Relaxed surfaces of Ba2ZnTeO6 (Fm-3m)

Miller indices refer to the conventional cell with roughly a = 8.1 Å. A slab's termination, or an adsorbate's site, needn't be the most stable one. Unless it was free, the lattice is the bulk crystal's, which may come from another functional.

A (111) slab (12 Ba, 36 O, 6 Te and 6 Zn atoms), relaxed in r2SCAN+rVV10 with the first 22 atoms held:
60
Lattice="5.7387 0 0 0 9.9397 0 0 0 29.8569" pbc="T T F"
Zn 2.869 1.657 12.586
Zn 0 6.626 12.586
Ba 0 0 13.757
O 1.37 2.522 13.81
O 4.368 2.522 13.81
O 0 4.896 13.81
Ba 2.869 4.97 13.757
O 1.499 7.492 13.81
O 4.24 7.492 13.81
O 2.869 9.866 13.81
Te 0 3.313 14.928
Te 2.869 8.283 14.928
O 0 1.731 16.047
O 1.37 4.104 16.047
O 4.368 4.104 16.047
O 2.869 6.701 16.047
O 1.499 9.074 16.047
O 4.24 9.074 16.047
Ba 2.869 1.657 16.1
Ba 0 6.626 16.1
Zn 0 0 17.271
Zn 2.869 4.97 17.271
Zn 0 3.343 8.586
O 1.544 4.259 8.931
O 4.194 4.259 8.931
O 0 1.562 9.033
Ba 2.869 1.449 9.076
Ba 0 6.809 9.05
O 2.869 6.594 9.202
O 1.374 9.176 9.229
O 4.365 9.176 9.229
Te 2.869 5 10.155
Te 0 9.938 10.249
O 2.869 3.353 11.185
O 1.467 5.688 11.339
O 4.272 5.688 11.339
O 1.356 0.876 11.362
O 4.383 0.876 11.362
Ba 2.869 8.262 11.354
O 0 8.372 11.431
Ba 0 3.329 11.553
Ba 0 3.297 18.304
O 0 8.194 18.426
O 1.467 0.939 18.518
O 4.272 0.939 18.518
O 1.356 5.75 18.495
O 4.383 5.75 18.495
Ba 2.869 8.304 18.503
O 2.869 3.274 18.672
Te 0 6.628 19.608
Te 2.869 1.626 19.702
O 1.374 7.39 20.628
O 4.365 7.39 20.628
O 2.869 0.033 20.654
O 0 5.064 20.824
Ba 2.869 5.177 20.781
Ba 0 9.757 20.807
O 1.544 2.368 20.926
O 4.194 2.368 20.926
Zn 0 3.284 21.271

A (111) slab (6 Ba, 18 O, 3 Te and 3 Zn atoms), relaxed in r2SCAN+rVV10 with the first 10 atoms held:
30
Lattice="5.7387 0 0 -2.8693 4.9699 0 0 0 28.6855" pbc="T T F"
Ba 0 0 12.586
O -1.37 2.522 12.638
O 1.37 2.522 12.638
O 0 4.896 12.638
Te 0 3.313 13.757
O 0 1.731 14.876
Ba 2.869 1.657 14.928
O -1.37 4.104 14.876
O 1.37 4.104 14.876
Zn 0 0 16.1
Ba 2.869 1.657 7.793
O 0 1.582 8.006
O -1.5 4.179 8.006
O 1.5 4.179 8.006
Te 0 0 9.039
Ba 0 3.313 10.124
O 1.369 0.79 10.228
O 4.37 0.79 10.228
O 2.869 3.389 10.228
Zn 2.869 1.657 11.297
Ba 0 3.313 17.142
O 1.468 0.848 17.45
O 4.271 0.848 17.45
O 2.869 3.275 17.45
Te 2.869 1.657 18.536
Ba 0 0 19.601
O 2.869 0.087 19.705
O 1.51 2.441 19.705
O 4.229 2.441 19.705
Zn 0 3.313 20.415

A (110) slab (8 Ba, 24 O, 4 Te and 4 Zn atoms), relaxed in r2SCAN+rVV10:
40
Lattice="5.7387 0 0 0 8.1157 0 0 0 27.1489" pbc="T T F"
O 1.436 0 8.027
O 4.302 0 8.027
Te 0 0 9.19
Ba 2.869 1.885 9.185
Ba 2.869 6.231 9.185
O 0 2.063 9.308
O 0 6.052 9.308
Zn 0 4.058 9.577
O 1.346 0 10.671
O 4.393 0 10.671
O 1.557 4.058 10.722
O 4.181 4.058 10.722
Zn 2.869 0 12.126
Ba 0 1.982 12.14
O 2.869 2.12 12.112
Te 2.869 4.058 12.125
O 2.869 5.995 12.112
Ba 0 6.134 12.14
O 1.488 4.058 13.474
O 4.251 4.058 13.474
O 1.382 0 13.674
O 4.357 0 13.674
Te 0 0 15.024
O 0 1.937 15.037
Ba 2.869 2.076 15.009
Zn 0 4.058 15.023
Ba 2.869 6.04 15.009
O 0 6.178 15.037
O 1.312 0 16.427
O 4.427 0 16.427
O 1.524 4.058 16.478
O 4.215 4.058 16.478
Zn 2.869 0 17.572
O 2.869 1.994 17.841
O 2.869 6.121 17.841
Ba 0 2.173 17.964
Te 2.869 4.058 17.959
Ba 0 5.943 17.964
O 1.433 4.058 19.122
O 4.306 4.058 19.122

A (100) slab (6 Ba, 18 O, 3 Te and 3 Zn atoms), relaxed in r2SCAN+rVV10:
30
Lattice="5.7387 0 0 0 5.7387 0 0 0 27.9736" pbc="T T F"
O 0 0 7.943
Ba 2.869 0 8.087
Te 0 0 9.814
O 1.452 1.352 9.889
O 4.287 1.352 9.889
O 1.452 4.386 9.889
O 4.287 4.386 9.889
Zn 2.869 2.869 10.091
O 0 0 11.77
Ba 0 2.869 11.86
Ba 2.869 0 11.959
O 2.869 2.869 12.071
Zn 0 0 13.987
O 1.492 1.5 13.987
O 4.247 1.5 13.987
Te 2.869 2.869 13.987
O 1.492 4.238 13.987
O 4.247 4.238 13.987
O 2.869 2.869 15.902
Ba 2.869 0 16.014
Ba 0 2.869 16.113
O 0 0 16.203
Zn 2.869 2.869 17.882
O 1.452 1.352 18.085
O 4.287 1.352 18.085
O 1.452 4.386 18.085
O 4.287 4.386 18.085
Te 0 0 18.159
Ba 2.869 0 19.887
O 0 0 20.031

A (311) slab (20 Ba, 60 O, 10 Te and 10 Zn atoms), relaxed in r2SCAN+rVV10:
100
Lattice="5.7387 0 0 0 19.0331 0 0 0 28.0349" pbc="T T F"
Te 0 0.778 7.543
O 0.775 10.774 8.343
O 4.963 10.774 8.343
O 0 18.109 8.294
O 1.454 1.383 8.534
O 4.284 1.383 8.534
Ba 0 15.514 8.467
O 2.869 15.708 8.556
O 0 6.134 8.681
Ba 2.869 6.246 8.696
Zn 2.869 2.696 9.311
Zn 0 12.294 9.316
O 2.869 8.509 9.694
Ba 0 8.692 9.667
O 1.461 13.586 9.659
O 4.277 13.586 9.659
Ba 2.869 18.19 9.673
O 1.425 3.995 9.758
O 4.314 3.995 9.758
Te 2.869 14.786 10.225
Te 0 5.189 10.323
Ba 2.869 11.037 10.372
O 1.453 16.074 10.802
O 4.286 16.074 10.802
Ba 0 1.814 11.013
O 1.367 6.363 11.04
O 4.371 6.363 11.04
O 2.869 1.694 11.051
O 0 11.324 11.084
Zn 2.869 7.874 11.512
Zn 0 17.198 11.738
O 2.869 14.002 11.974
O 0 4.257 12.084
O 1.484 18.654 12.065
O 4.254 18.654 12.065
Ba 2.869 4.369 12.226
O 1.359 9.226 12.185
O 4.38 9.226 12.185
Ba 0 13.849 12.187
Te 2.869 0.818 12.77
Te 0 10.453 12.777
Ba 0 6.96 13.349
O 1.499 2.041 13.387
O 4.24 2.041 13.387
O 1.368 11.663 13.434
O 4.371 11.663 13.434
O 0 16.385 13.516
Ba 2.869 16.366 13.453
O 2.869 7.004 13.572
Zn 0 3.461 14.017
Zn 2.869 12.977 14.017
O 0 9.57 14.519
O 2.869 18.95 14.463
O 1.499 4.88 14.648
O 4.24 4.88 14.648
Ba 2.869 9.588 14.582
O 1.368 14.292 14.601
O 4.371 14.292 14.601
Ba 0 18.995 14.686
Te 2.869 6.103 15.265
Te 0 15.501 15.258
Ba 2.869 2.552 15.809
Ba 0 12.105 15.848
O 1.359 16.729 15.85
O 4.38 16.729 15.85
O 0 2.664 15.951
O 1.484 7.3 15.97
O 4.254 7.3 15.97
O 2.869 11.952 16.061
Zn 0 8.756 16.297
Zn 2.869 18.08 16.523
O 1.367 0.558 16.995
O 4.371 0.558 16.995
Ba 0 5.107 17.022
O 2.869 5.227 16.984
O 0 14.63 16.95
O 1.453 9.881 17.233
O 4.286 9.881 17.233
Te 0 1.732 17.712
Ba 2.869 14.917 17.663
Te 2.869 11.169 17.81
O 1.425 2.926 18.277
O 4.314 2.926 18.277
O 2.869 17.445 18.341
Ba 2.869 7.764 18.362
O 1.461 12.368 18.376
O 4.277 12.368 18.376
Ba 0 17.262 18.368
Zn 2.869 4.225 18.724
Zn 0 13.66 18.719
Ba 2.869 0.675 19.339
O 0 0.787 19.354
O 1.454 5.538 19.501
O 4.284 5.538 19.501
O 2.869 10.247 19.479
Ba 0 10.44 19.568
O 0 7.845 19.741
O 0.775 15.18 19.692
O 4.963 15.18 19.692
Te 0 6.143 20.492
